Relaxed point defects in Nb2O5 (C2/m)

Each is one defect in a periodic cell, named by the atoms that it adds and removes. Nearby atoms may have rearranged, and its site needn't be the most stable one. Unless it was free, the lattice is the bulk crystal's, which may come from another functional.

One O vacancy (Nb18O44, charge +2), loosely relaxed in r2SCAN:
62
Lattice="-6.4986 -5.7359 3.9793 6.4986 -5.7359 -3.9793 6.3464 -5.7359 7.9674" pbc="T T T"
O 4.477 -5.731 -2.061
Nb 4.584 -9.556 -0.251
Nb 4.585 -5.735 -0.287
O 0.008 -7.624 0.001
O 4.069 -7.648 0.007
O 2.411 -5.734 -0.01
O 0.007 -3.85 -0.003
O 4.065 -3.82 0.006
O 2.356 -9.606 0.187
O 0.045 -11.469 0.28
Nb 1.891 -7.629 0.301
Nb 1.892 -3.841 0.299
O 4.512 -9.555 1.926
O -2.044 -7.598 1.936
O 4.667 -5.731 1.918
O -2.047 -3.868 1.935
O 8.369 -9.446 2.081
O 1.954 -7.586 2.087
O 1.946 -3.877 2.086
Nb 4.541 -13.386 3.718
O 0.044 -11.472 3.691
Nb 10.988 -11.47 3.741
Nb 4.542 -9.555 3.717
Nb -1.915 -7.649 3.729
Nb 4.486 -5.735 3.706
Nb -4.624 -5.735 3.824
O 2.292 -13.345 3.861
O 3.927 -11.47 3.874
O 2.291 -9.595 3.862
O 6.411 -13.306 4.032
O 8.824 -11.47 3.987
O 6.411 -9.639 4.027
O 10.47 -9.551 3.972
O 4.014 -7.655 3.992
O -0.038 -7.619 3.96
O -2.486 -5.734 4.015
O 6.395 -5.735 4.008
O -0.038 -3.855 3.961
O 4.011 -3.813 3.991
O 2.365 -5.734 4.079
O -4.142 -7.598 4.167
Nb 1.842 -11.471 4.261
Nb 8.297 -9.563 4.286
Nb 1.837 -7.663 4.272
Nb 1.838 -3.807 4.272
O 4.344 -13.307 5.901
O 4.34 -9.631 5.9
O -1.98 -7.649 5.906
O 4.638 -5.729 5.936
O 1.713 -11.472 6.043
O 8.36 -13.481 6.077
O 8.352 -9.453 6.075
O 1.874 -7.752 6.061
Nb 4.476 -13.374 7.698
Nb 4.476 -9.566 7.698
O 2.263 -13.357 7.987
Nb 1.755 -11.471 8.044
O 3.919 -11.469 7.959
O 2.262 -9.582 7.986
O 3.974 -7.652 7.951
Nb 1.798 -7.643 8.266
O 1.678 -11.471 9.998

One Nb vacancy (Nb17O45, charge -5), loosely relaxed in r2SCAN:
62
Lattice="-6.4986 -5.7359 3.9793 6.4986 -5.7359 -3.9793 6.3464 -5.7359 7.9674" pbc="T T T"
O 4.509 -5.734 -2.06
Nb 4.371 -9.637 -0.268
Nb 4.507 -5.735 -0.24
O 2.45 -9.543 0.016
O 6.381 -9.226 0.009
O 0.008 -7.682 0.036
O 4.056 -7.616 0.009
O 2.324 -5.735 0.008
O 4.056 -3.853 0.01
O 0.007 -3.789 0.034
O 6.365 -5.733 0.108
Nb 1.911 -7.716 0.274
Nb 1.911 -3.752 0.274
O 4.529 -9.486 1.938
O -1.935 -7.677 1.911
O -1.936 -3.792 1.911
O 4.355 -5.734 1.964
O 8.28 -9.664 2.074
O 1.901 -7.661 2.088
O 1.899 -3.808 2.087
O 2.045 -11.475 2.255
Nb 4.477 -13.404 3.734
Nb 11.118 -11.471 3.738
Nb 4.477 -9.538 3.734
Nb -2.129 -7.569 3.711
Nb 4.431 -5.735 3.791
Nb 1.778 -11.471 4.008
O 4.165 -11.471 4.019
O 10.441 -9.57 3.998
O 6.385 -9.389 3.982
O -0.117 -7.979 3.988
O -4.05 -7.662 3.993
O 3.937 -7.631 3.994
O -1.752 -5.735 4.035
O 2.14 -5.735 3.952
O 6.321 -5.735 3.982
O 3.936 -3.839 3.994
O 2.383 -13.41 4.102
O 8.635 -11.472 4.053
O 2.382 -9.533 4.1
Nb 8.274 -9.56 4.233
Nb 1.686 -7.671 4.239
Nb 1.686 -3.799 4.239
O 4.58 -13.491 5.908
O 4.577 -9.45 5.908
O -1.969 -7.719 5.917
O 4.283 -5.734 5.878
O 8.275 -13.401 6.047
O 2.02 -11.473 6.015
O 8.274 -9.543 6.047
O 1.784 -7.545 6.053
Nb 4.469 -13.401 7.709
Nb 4.469 -9.542 7.709
O 2.326 -13.417 7.878
O 4.085 -11.471 7.871
O 2.325 -9.526 7.878
Nb 1.752 -11.472 8.026
O -0.113 -7.815 7.96
O 3.942 -7.636 7.978
Nb 1.775 -7.647 8.213
O 2.105 -11.471 9.769
O -0.147 -11.471 11.794

One Nb vacancy (Nb17O45, charge -4, atomic moments summing to 0.9 μB), loosely relaxed in r2SCAN:
62
Lattice="-6.4986 -5.7359 3.9793 6.4986 -5.7359 -3.9793 6.3464 -5.7359 7.9674" pbc="T T T"
O 4.632 -5.734 -2.066
Nb 4.393 -9.627 -0.249
Nb 4.559 -5.734 -0.233
O 2.47 -9.538 0.032
O 6.404 -9.251 0.006
O 0.026 -7.654 0.028
O 4.078 -7.612 -0.004
O 2.332 -5.734 -0.04
O 4.078 -3.856 -0.004
O 0.026 -3.817 0.029
Nb 1.937 -7.701 0.278
O 6.35 -5.732 0.286
Nb 1.937 -3.768 0.278
O 4.568 -9.465 1.949
O -1.945 -7.587 1.922
O 4.206 -5.735 1.948
O -1.948 -3.878 1.922
O 8.337 -9.571 2.075
O 1.944 -7.638 2.092
O 1.944 -3.831 2.092
O 1.512 -11.476 2.211
Nb 4.502 -13.414 3.743
Nb 4.501 -9.53 3.742
Nb -2.106 -7.578 3.73
Nb 4.454 -5.736 3.741
O 6.315 -5.737 3.742
Nb 11.208 -11.471 3.751
O 4.022 -11.471 3.881
O 2.388 -13.391 4.027
Nb 1.782 -11.472 3.976
O 8.74 -11.471 4.018
O 2.388 -9.553 4.024
O 10.511 -9.557 3.982
O 6.413 -9.518 4.014
O -0.095 -7.956 3.985
O -4.03 -7.667 4.009
O 3.984 -7.644 4.04
O 2.159 -5.736 4.021
O 3.984 -3.827 4.04
O -1.82 -5.735 4.1
Nb 8.307 -9.577 4.236
Nb 1.707 -7.674 4.239
Nb 1.707 -3.799 4.239
O 4.545 -13.328 5.917
O 4.544 -9.61 5.917
O -1.931 -7.738 5.929
O 4.421 -5.735 5.905
O 8.34 -13.413 6.042
O 1.846 -11.472 5.987
O 8.339 -9.53 6.041
O 1.838 -7.636 6.055
Nb 4.494 -13.393 7.726
Nb 4.493 -9.548 7.726
O 2.336 -13.403 7.925
O 2.335 -9.539 7.924
Nb 1.772 -11.471 8.003
O 3.965 -11.47 7.957
O -0.086 -7.688 7.994
O 4.012 -7.648 7.961
Nb 1.809 -7.63 8.215
O 1.493 -11.47 9.773
O -0.017 -11.471 11.794

One interstitial Nb atom (Nb19O45, charge +5), loosely relaxed in r2SCAN:
64
Lattice="-6.4986 -5.7359 3.9793 6.4986 -5.7359 -3.9793 6.3464 -5.7359 7.9674" pbc="T T T"
O 4.857 -5.539 -1.947
Nb 4.646 -9.533 -0.323
O 2.521 -9.606 -0.157
O 4.014 -7.64 -0.066
Nb 4.459 -5.731 -0.017
O -0.022 -10.787 0.127
O 6.472 -9.341 0.107
Nb 1.802 -7.699 0.11
O 3.928 -3.871 0.156
O 2.381 -5.826 0.27
Nb 1.805 -3.799 0.321
O 1.288 -8.5 1.808
O 1.595 -11.277 1.947
O 4.45 -9.753 1.86
O 4.865 -5.832 1.869
O -1.832 -3.887 1.877
Nb -0.023 -10.02 1.991
O 8.427 -9.634 2.107
O 1.78 -3.888 2.1
O -1.34 -8.498 2.168
Nb 4.535 -9.526 3.641
Nb 4.528 -13.353 3.699
Nb 10.914 -11.443 3.676
O -2.427 -5.825 3.714
Nb 4.541 -5.7 3.72
O 3.979 -7.617 3.804
O 2.322 -13.343 3.929
O 3.935 -11.474 3.911
O -0.023 -10.787 3.853
O 10.421 -9.526 3.929
Nb -1.849 -7.7 3.866
O 4.021 -3.812 3.89
O 6.4 -13.246 3.984
O 2.378 -9.526 4.036
O 6.4 -9.461 3.982
O -4.06 -7.64 4.046
Nb -4.505 -5.731 3.997
O 2.39 -5.737 3.951
O 8.866 -11.473 4.056
O 0.021 -7.376 4.081
Nb 1.887 -11.443 4.291
Nb 8.266 -9.526 4.325
Nb 1.841 -3.796 4.3
Nb 1.88 -7.612 4.362
O 4.382 -13.389 5.812
O -1.885 -7.726 5.841
O 4.367 -9.631 5.858
O 4.574 -5.802 5.878
O 8.186 -13.46 6.105
O 1.728 -11.541 6.068
O 8.347 -9.756 6.106
O 1.919 -7.651 6.135
Nb 4.42 -13.347 7.585
Nb 4.459 -9.532 7.645
O 6.28 -13.101 7.864
O 6.326 -9.338 7.857
O 3.909 -11.472 7.994
O -0.099 -11.356 7.962
O 3.98 -7.607 8.016
O 2.321 -13.353 8.139
O 2.278 -9.547 8.054
Nb 1.76 -11.436 8.228
Nb 1.774 -7.616 8.247
O 1.438 -11.572 10.077

One interstitial Nb atom (Nb19O45, charge +4, atomic moments summing to 0.9 μB), loosely relaxed in r2SCAN:
64
Lattice="-6.4986 -5.7359 3.9793 6.4986 -5.7359 -3.9793 6.3464 -5.7359 7.9674" pbc="T T T"
O 4.877 -5.641 -1.978
Nb 4.633 -9.517 -0.319
O 2.506 -9.585 -0.165
O 4.014 -7.629 -0.069
Nb 4.508 -5.701 -0.06
O -0.02 -10.813 0.074
O 6.461 -9.332 0.132
Nb 1.822 -7.663 0.128
O 3.945 -3.851 0.163
O 2.405 -5.792 0.26
Nb 1.82 -3.778 0.317
O 1.333 -8.422 1.842
O 4.435 -9.748 1.869
O 4.852 -5.905 1.877
O -1.793 -3.878 1.879
O 1.579 -11.381 1.982
Nb -0.017 -9.971 1.987
O 8.421 -9.667 2.097
O -1.376 -8.424 2.135
O 1.743 -3.881 2.098
Nb 4.521 -13.359 3.702
Nb 10.937 -11.452 3.687
Nb 4.527 -9.536 3.653
O -2.452 -5.793 3.717
Nb 4.548 -5.706 3.709
Nb -1.868 -7.667 3.847
O 3.989 -7.631 3.839
O 2.324 -13.359 3.948
O 3.93 -11.482 3.916
O -0.028 -10.809 3.903
O 10.415 -9.534 3.913
O 2.392 -5.747 3.925
O 4.005 -3.816 3.875
O 6.399 -13.252 3.984
O 6.4 -9.474 3.982
O -4.059 -7.628 4.049
Nb -4.554 -5.697 4.039
O 8.869 -11.482 4.054
O 2.383 -9.533 4.053
O 0.01 -7.348 4.076
Nb 1.86 -11.45 4.281
Nb 8.272 -9.535 4.313
Nb 1.872 -7.618 4.337
Nb 1.834 -3.803 4.289
O 4.394 -13.394 5.829
O -1.889 -7.702 5.845
O 4.374 -9.662 5.869
O 4.583 -5.842 5.88
O 8.189 -13.438 6.101
O 1.715 -11.578 6.067
O 8.362 -9.747 6.097
O 1.905 -7.656 6.117
Nb 4.427 -13.354 7.608
Nb 4.467 -9.539 7.656
O 6.338 -9.333 7.831
O 6.29 -13.082 7.869
O 3.908 -11.482 8.021
O -0.099 -11.225 7.964
O 3.977 -7.624 8
O 2.312 -13.366 8.105
O 2.293 -9.551 8.07
Nb 1.753 -11.44 8.239
Nb 1.777 -7.622 8.242
O 1.45 -11.643 10.069

O in place of one Nb atom (Nb17O46, charge -1), loosely relaxed in r2SCAN:
63
Lattice="-6.4986 -5.7359 3.9793 6.4986 -5.7359 -3.9793 6.3464 -5.7359 7.9674" pbc="T T T"
O 4.749 -5.734 -2.102
Nb 4.412 -9.605 -0.311
Nb 4.591 -5.737 -0.267
O 2.435 -9.462 -0.018
O 6.381 -9.374 0.019
O 4.086 -7.591 0
O 2.439 -5.738 -0.008
O 4.086 -3.884 0.005
O 0.274 -11.484 0.24
Nb 1.914 -7.656 0.255
Nb 1.912 -3.828 0.252
O 1.522 -11.512 0.585
O 1.773 -11.501 1.823
O 4.482 -9.467 1.908
O -1.942 -7.713 1.869
O -1.954 -3.758 1.872
O 4.527 -5.737 1.96
O 8.336 -9.518 2.054
O 1.879 -7.57 2.07
O 1.885 -3.883 2.068
Nb 4.462 -13.414 3.689
Nb 4.464 -9.533 3.689
Nb -2.08 -7.609 3.666
Nb 10.83 -11.474 3.79
Nb 4.486 -5.737 3.751
O 2.286 -13.359 3.91
O 3.949 -11.472 3.869
O 8.827 -11.474 3.859
O 2.287 -9.586 3.9
O 10.448 -9.549 3.934
O -4.066 -7.757 3.923
O 6.353 -13.358 4.001
O -0.01 -11.47 4.026
O 6.354 -9.591 4.01
O -0.117 -7.851 4.004
O 3.975 -7.639 4.034
O -2.055 -5.74 4
O 6.379 -5.741 3.967
O 3.978 -3.835 4.036
O 2.272 -5.736 4.066
Nb 8.24 -9.524 4.213
Nb 1.709 -7.664 4.215
Nb 1.707 -3.813 4.218
Nb 1.848 -11.472 4.364
O 4.345 -13.314 5.884
O 4.346 -9.624 5.885
O -2.037 -7.736 5.887
O 8.343 -13.249 5.997
O 8.348 -9.709 5.996
O 1.84 -7.687 6.031
O 4.79 -5.736 6.035
O 1.89 -11.47 6.116
Nb 4.475 -13.362 7.683
Nb 4.472 -9.587 7.685
O 6.348 -13.366 7.872
O 6.346 -9.588 7.876
O 3.949 -7.661 7.917
O 2.254 -13.389 8.024
O 3.944 -11.474 8.025
O 2.253 -9.557 8.015
Nb 1.74 -7.688 8.191
Nb 1.752 -11.473 8.373
O 1.781 -11.462 10.105

O in place of one Nb atom (Nb17O46, charge -3), loosely relaxed in r2SCAN:
63
Lattice="-6.4986 -5.7359 3.9793 6.4986 -5.7359 -3.9793 6.3464 -5.7359 7.9674" pbc="T T T"
O 4.67 -5.705 -2.04
Nb 4.429 -9.615 -0.295
Nb 4.574 -5.73 -0.223
O 2.499 -9.478 -0.029
O 6.421 -9.269 -0.013
O 4.104 -7.598 -0.011
O 2.396 -5.73 -0.05
O 4.094 -3.856 0.003
O 0.091 -11.501 0.08
Nb 1.957 -7.674 0.248
Nb 1.952 -3.786 0.254
O 6.372 -5.748 0.373
O 1.326 -11.417 0.802
O 4.57 -9.42 1.91
O -1.939 -7.614 1.882
O -1.926 -3.843 1.88
O 4.285 -5.722 1.977
O 8.341 -9.583 2.051
O 1.935 -7.592 2.063
O 1.922 -3.875 2.068
O 1.128 -11.524 2.166
Nb 4.503 -13.412 3.7
Nb 4.504 -9.549 3.696
Nb -2.086 -7.586 3.686
O 3.973 -11.474 3.768
Nb 11.066 -11.486 3.783
O 6.381 -5.753 3.838
Nb 4.474 -5.746 3.757
O 2.359 -9.57 3.923
O 2.371 -13.386 3.959
O 6.413 -13.333 3.988
O 8.905 -11.476 3.975
O 6.412 -9.638 3.994
O 10.511 -9.542 3.951
O -0.086 -7.931 3.961
O -4.018 -7.711 3.966
O 4.006 -7.653 4.035
O 2.237 -5.741 4.035
O 4.008 -3.828 4.039
O -1.88 -5.732 4.081
Nb 1.78 -11.478 4.169
Nb 8.309 -9.568 4.204
Nb 1.724 -7.681 4.202
Nb 1.73 -3.803 4.21
O 4.497 -13.299 5.88
O 4.478 -9.62 5.877
O -1.933 -7.769 5.892
O 4.584 -5.726 5.947
O 8.342 -13.343 6.004
O 1.995 -11.46 5.952
O 8.347 -9.588 6.006
O 1.85 -7.642 6.023
Nb 4.509 -13.383 7.687
Nb 4.506 -9.58 7.685
O 2.295 -13.404 7.927
O 6.381 -13.391 7.932
O 6.378 -9.58 7.918
O 2.294 -9.547 7.937
O 4.012 -7.673 7.939
O 3.966 -11.476 7.959
Nb 1.782 -11.477 8.215
Nb 1.809 -7.648 8.18
O 1.782 -11.473 9.959

O in place of one Nb atom (Nb17O46, charge -5), loosely relaxed in r2SCAN:
63
Lattice="-6.4986 -5.7359 3.9793 6.4986 -5.7359 -3.9793 6.3464 -5.7359 7.9674" pbc="T T T"
O 4.641 -5.729 -2.083
Nb 4.381 -9.638 -0.306
O 2.455 -9.454 -0.16
Nb 4.57 -5.735 -0.246
O 6.378 -9.2 0.017
O 4.093 -7.602 0.03
O 2.385 -5.734 -0.005
O 4.092 -3.865 0.032
Nb 1.923 -7.68 0.234
O 6.39 -5.734 0.194
Nb 1.923 -3.788 0.233
O 2.066 -11.469 1.039
O 4.46 -9.572 1.907
O -1.891 -7.729 1.881
O -1.891 -3.724 1.881
O 8.282 -9.639 2.048
O 4.42 -5.73 1.993
O 1.886 -7.721 2.058
O 1.884 -3.745 2.057
O 1.865 -11.47 2.354
Nb 4.468 -13.406 3.709
Nb 11.088 -11.484 3.698
Nb 4.47 -9.541 3.711
Nb -2.121 -7.57 3.673
O -4.047 -7.75 3.816
Nb 4.453 -5.738 3.816
O 6.372 -9.396 3.937
O -1.651 -5.734 3.884
O 2.126 -5.735 3.902
O 8.631 -11.476 3.998
O 10.439 -9.567 3.962
O -0.121 -8.009 3.992
O 3.943 -7.641 3.957
O 3.942 -3.829 3.951
O 2.391 -13.403 4.127
O 4.121 -11.471 4.05
O 2.39 -9.539 4.13
Nb 1.81 -11.472 4.221
Nb 8.268 -9.573 4.194
Nb 1.681 -7.674 4.205
O 6.334 -5.742 4.153
Nb 1.682 -3.798 4.206
O 4.553 -13.463 5.89
O 4.553 -9.466 5.893
O -2.036 -7.619 5.884
O 4.131 -5.722 5.858
O 8.249 -13.32 6.003
O 8.252 -9.624 6.004
O 1.778 -7.561 6.026
O 1.876 -11.475 6.117
O 6.315 -5.785 7.543
Nb 4.476 -13.406 7.696
Nb 4.477 -9.554 7.698
O 2.318 -13.403 7.938
O 4.037 -11.475 7.882
O 2.315 -9.549 7.933
O -0.13 -7.832 7.915
O 3.929 -7.648 7.939
O 6.357 -13.35 7.959
O 6.357 -9.614 7.958
Nb 1.772 -11.477 8.206
Nb 1.765 -7.649 8.172
O 2.191 -11.466 9.917

O in place of one Nb atom (Nb17O46, charge -2, atomic moments summing to 0.9 μB), loosely relaxed in r2SCAN:
63
Lattice="-6.4986 -5.7359 3.9793 6.4986 -5.7359 -3.9793 6.3464 -5.7359 7.9674" pbc="T T T"
O 4.758 -5.784 -2.082
Nb 4.415 -9.625 -0.307
Nb 4.575 -5.738 -0.257
O 0.163 -11.322 0.038
O 2.481 -9.512 0.025
O 6.412 -9.293 -0.025
O 4.102 -7.607 -0.015
O 2.44 -5.74 -0.037
O 4.09 -3.874 -0.036
Nb 1.955 -7.687 0.246
Nb 1.948 -3.784 0.245
O 0.696 -10.888 1.28
O 1.366 -11.838 1.857
O 4.564 -9.449 1.899
O -1.949 -7.679 1.872
O -1.952 -3.817 1.871
O 8.342 -9.553 2.037
O 4.521 -5.749 1.958
O 1.926 -7.565 2.059
O 1.943 -3.912 2.059
Nb 4.506 -13.421 3.688
Nb 4.505 -9.538 3.682
Nb -2.096 -7.585 3.673
O 3.975 -11.481 3.802
Nb 10.996 -11.468 3.775
O 2.32 -9.598 3.847
Nb 4.494 -5.745 3.752
O 2.336 -13.373 3.904
O 8.876 -11.476 3.932
O 10.485 -9.557 3.922
O 6.4 -13.33 3.983
O 6.397 -9.615 4.002
O -0.095 -7.913 3.966
O -4.034 -7.701 3.98
O 3.999 -7.655 4.014
O 4.01 -3.843 4.039
O -0.031 -11.417 4.09
O -1.868 -5.74 4.057
O 2.275 -5.746 4.051
Nb 8.292 -9.552 4.201
Nb 1.716 -7.685 4.192
Nb 1.72 -3.808 4.197
Nb 1.851 -11.479 4.29
O 4.436 -13.328 5.876
O 4.414 -9.634 5.871
O -1.966 -7.792 5.882
O 8.348 -13.333 6.002
O 1.952 -11.474 6.046
O 8.355 -9.637 6.001
O 1.857 -7.694 6.009
O 4.759 -5.804 5.975
Nb 4.506 -13.368 7.682
Nb 4.501 -9.574 7.677
O 6.378 -13.39 7.909
O -0.095 -11.466 7.936
O 6.374 -9.566 7.899
O 3.991 -7.66 7.917
O 2.285 -13.398 7.971
O 3.982 -11.476 7.975
O 2.288 -9.555 7.974
Nb 1.799 -7.662 8.179
Nb 1.791 -11.475 8.325
O 1.895 -11.48 10.062

O in place of one Nb atom (Nb17O46, charge -4, atomic moments summing to 0.9 μB), loosely relaxed in r2SCAN:
63
Lattice="-6.4986 -5.7359 3.9793 6.4986 -5.7359 -3.9793 6.3464 -5.7359 7.9674" pbc="T T T"
O 4.61 -5.731 -2.083
Nb 4.401 -9.633 -0.31
Nb 4.573 -5.736 -0.252
O 2.464 -9.462 -0.116
O 6.38 -9.198 0.017
O 4.09 -7.599 0.026
O 2.39 -5.735 0.004
O 4.089 -3.869 0.027
Nb 1.924 -7.678 0.244
O 6.422 -5.736 0.152
Nb 1.923 -3.792 0.244
O 2.163 -11.469 0.986
O 4.466 -9.592 1.903
O -1.913 -7.727 1.875
O -1.914 -3.731 1.875
O 8.304 -9.571 2.044
O 4.447 -5.731 1.992
O 1.881 -7.714 2.06
O 1.879 -3.753 2.06
O 1.896 -11.469 2.272
Nb 4.475 -13.406 3.7
Nb 11.077 -11.48 3.694
Nb 4.477 -9.543 3.701
Nb -2.1 -7.576 3.669
Nb 4.478 -5.739 3.816
O 6.372 -9.408 3.944
O -4.037 -7.744 3.86
O 3.933 -7.644 3.945
O -1.642 -5.735 3.87
O 2.11 -5.736 3.922
O 3.932 -3.827 3.94
O 8.612 -11.475 3.975
O 10.427 -9.564 3.959
O -0.119 -8.014 3.994
O 2.361 -13.373 4.052
O 4.101 -11.472 4.056
O 2.362 -9.57 4.056
Nb 8.269 -9.569 4.208
Nb 1.68 -7.669 4.209
O 6.36 -5.742 4.151
Nb 1.682 -3.806 4.21
Nb 1.822 -11.472 4.283
O 4.507 -13.452 5.884
O 4.509 -9.482 5.886
O -2.033 -7.602 5.881
O 4.136 -5.725 5.85
O 8.266 -13.334 6.01
O 8.267 -9.609 6.011
O 1.801 -7.63 6.022
O 1.874 -11.474 6.097
O 6.306 -5.772 7.581
Nb 4.475 -13.405 7.69
Nb 4.476 -9.55 7.692
O 6.354 -13.345 7.944
O 4.006 -11.474 7.902
O 2.301 -9.564 7.948
O 6.354 -9.615 7.945
O -0.13 -7.816 7.922
O 3.921 -7.65 7.935
O 2.304 -13.386 7.952
Nb 1.768 -7.648 8.186
Nb 1.799 -11.475 8.301
O 2.15 -11.467 10.009

Nb in place of one O atom (Nb19O44, charge +1), loosely relaxed in r2SCAN:
63
Lattice="-6.4986 -5.7359 3.9793 6.4986 -5.7359 -3.9793 6.3464 -5.7359 7.9674" pbc="T T T"
O 6.445 -5.732 -3.797
O 4.364 -5.737 -2.063
Nb 4.528 -5.735 -0.274
Nb 4.57 -9.584 -0.229
O 2.402 -9.587 -0.099
O 6.413 -5.732 -0.131
O 4.092 -7.668 -0.008
O 2.34 -5.737 0.027
O 4.091 -3.804 -0.007
O 0.028 -7.631 0.087
O 0.028 -3.841 0.088
Nb 1.931 -7.664 0.279
Nb 1.93 -3.811 0.28
Nb 3.918 -11.471 1.875
O 4.592 -9.561 1.922
O -2.001 -7.447 1.923
O 4.447 -5.737 1.9
O -1.997 -4.023 1.924
O 1.959 -11.476 1.977
O 8.355 -9.489 2.06
O 1.98 -7.796 2.065
O 1.982 -3.679 2.065
Nb 10.956 -11.471 3.745
Nb -1.931 -7.622 3.749
Nb 4.506 -5.736 3.705
Nb -4.669 -5.737 3.844
O 8.781 -11.472 3.947
O -4.098 -7.622 3.883
O -0.031 -7.555 3.915
O 6.37 -5.728 3.949
O -0.03 -3.93 3.916
O 2.359 -13.353 4.009
Nb 4.565 -13.425 3.97
O 6.43 -13.278 3.953
O 6.432 -9.662 3.954
O 2.361 -9.591 4.012
Nb 4.567 -9.517 3.97
O 3.999 -7.638 3.963
O 2.314 -5.737 3.966
O 3.998 -3.834 3.962
Nb 1.776 -11.471 4.14
O 4.034 -11.471 4.122
O 10.467 -9.546 4.051
Nb 1.827 -7.643 4.243
Nb 1.829 -3.829 4.243
Nb 8.323 -9.563 4.256
O -1.912 -7.647 5.9
O 4.446 -5.736 5.915
O 4.56 -13.542 5.951
O 8.268 -13.423 6.048
O 1.666 -11.478 5.992
O 8.272 -9.521 6.049
O 4.566 -9.399 5.952
O 1.852 -7.72 6.04
Nb 4.509 -13.375 7.814
O 3.956 -11.47 7.756
Nb 4.509 -9.565 7.815
O 2.303 -13.367 7.962
Nb 1.773 -11.471 7.982
O 2.303 -9.576 7.964
O 3.968 -7.661 8.03
Nb 1.823 -7.643 8.235
O 1.667 -11.478 9.918

Nb in place of one O atom (Nb19O44, charge +3), loosely relaxed in r2SCAN:
63
Lattice="-6.4986 -5.7359 3.9793 6.4986 -5.7359 -3.9793 6.3464 -5.7359 7.9674" pbc="T T T"
O 4.415 -5.806 -2.083
Nb 4.519 -5.763 -0.298
O 2.324 -9.498 -0.218
Nb 4.536 -9.575 -0.111
O 4.098 -3.822 -0.074
O 6.432 -9.533 -0.026
O 4.074 -7.676 0.046
O -0.004 -7.632 0.007
O 2.308 -5.663 0.027
O 0.06 -3.649 0.073
Nb 1.873 -7.603 0.281
Nb 1.988 -3.742 0.265
Nb 3.667 -11.767 1.679
O 1.744 -11.527 1.949
O 4.454 -9.974 1.86
O -1.967 -7.393 1.893
O 4.403 -5.749 1.894
O -1.964 -4.196 1.986
O 1.999 -3.662 2.042
O 8.358 -9.492 2.05
O 1.976 -7.792 2.057
Nb 10.91 -11.435 3.692
Nb -1.784 -7.709 3.677
Nb 4.519 -5.781 3.681
O 4.035 -11.554 3.813
Nb -4.763 -5.59 3.757
O 2.377 -13.383 3.946
O -0.11 -11.406 3.931
O 6.405 -9.59 3.901
O 4.087 -7.725 3.913
O 2.353 -5.75 3.949
Nb 4.616 -13.552 4.04
O 8.757 -11.427 3.98
O 2.383 -9.632 4.023
O 10.429 -9.506 3.991
O 0.048 -7.431 4.007
Nb 1.748 -11.501 4.132
O 4.011 -3.876 4.051
Nb 4.553 -9.594 4.172
O -3.798 -7.371 4.158
Nb 1.804 -3.837 4.247
Nb 8.29 -9.493 4.262
Nb 1.896 -7.657 4.267
O 4.447 -13.273 5.921
O 4.406 -5.851 5.876
O 1.744 -11.581 5.98
O 4.522 -9.682 5.988
O -1.874 -7.721 5.992
O 8.401 -13.301 6.06
O 8.28 -9.285 6.063
O 1.978 -7.711 6.059
Nb 4.465 -13.346 7.823
O 3.945 -11.447 7.838
O 2.301 -13.35 7.892
O -0.121 -11.258 7.889
O 6.216 -16.872 8.033
Nb 1.763 -11.42 7.973
O -0.026 -7.829 8.014
O 4.019 -7.68 8.009
O 2.335 -9.567 8.059
Nb 4.547 -9.557 8.06
Nb 1.85 -7.614 8.256
O 1.659 -11.733 9.889

Nb in place of one O atom (Nb19O44, charge +5), loosely relaxed in r2SCAN:
63
Lattice="-6.4986 -5.7359 3.9793 6.4986 -5.7359 -3.9793 6.3464 -5.7359 7.9674" pbc="T T T"
O 6.43 -5.682 -3.835
O 4.398 -5.672 -2.072
Nb 4.57 -9.545 -0.252
Nb 4.49 -5.756 -0.301
O 0.011 -7.761 0.03
O 2.311 -5.719 -0.021
O 3.972 -3.768 0.033
O 2.332 -9.644 0.123
O 6.391 -9.532 0.149
O 4.069 -7.674 0.069
Nb 1.871 -7.661 0.315
Nb 1.866 -3.844 0.296
O -1.897 -7.566 1.944
O 4.435 -5.65 1.887
O -1.943 -3.882 1.928
Nb 3.378 -11.878 1.996
O 4.22 -10.078 2.01
O 8.433 -9.249 2.003
O 2.002 -7.6 2.093
O 1.744 -3.865 2.071
O 2.333 -13.2 3.549
Nb 10.899 -11.452 3.68
Nb -1.82 -7.723 3.742
Nb -4.762 -5.71 3.687
Nb 4.485 -5.719 3.67
O -0.095 -11.415 3.847
O 6.419 -9.492 3.825
O 2.296 -9.616 3.934
Nb 4.58 -9.525 3.942
O 0.013 -7.885 3.934
O 4.035 -7.666 3.913
O -2.44 -5.793 3.95
O 3.948 -3.762 3.872
O 4.019 -11.528 4.017
O 8.742 -11.432 3.985
O 10.423 -9.525 3.987
Nb 4.656 -13.475 4.106
O 2.309 -5.698 4.084
Nb 1.807 -3.799 4.224
Nb 1.724 -11.435 4.288
Nb 8.314 -9.492 4.275
Nb 1.86 -7.656 4.279
O -4.14 -7.433 4.512
O 4.416 -9.675 5.86
O 4.475 -5.632 5.874
O 4.519 -13.303 5.96
O -1.644 -7.357 5.977
O 8.459 -13.442 6.095
O 1.955 -11.687 6.058
O 8.258 -9.289 6.063
O 1.924 -7.701 6.066
Nb 4.503 -9.557 7.762
Nb 4.479 -13.366 7.88
O 4.021 -11.454 7.947
O -0.132 -11.379 7.893
O 6.343 -9.398 7.9
O 3.974 -7.649 7.926
O 2.349 -13.332 7.996
Nb 1.749 -11.433 7.971
O 2.326 -9.591 7.981
O -0.008 -7.948 8.059
Nb 1.853 -7.632 8.288
O 1.831 -11.671 9.887
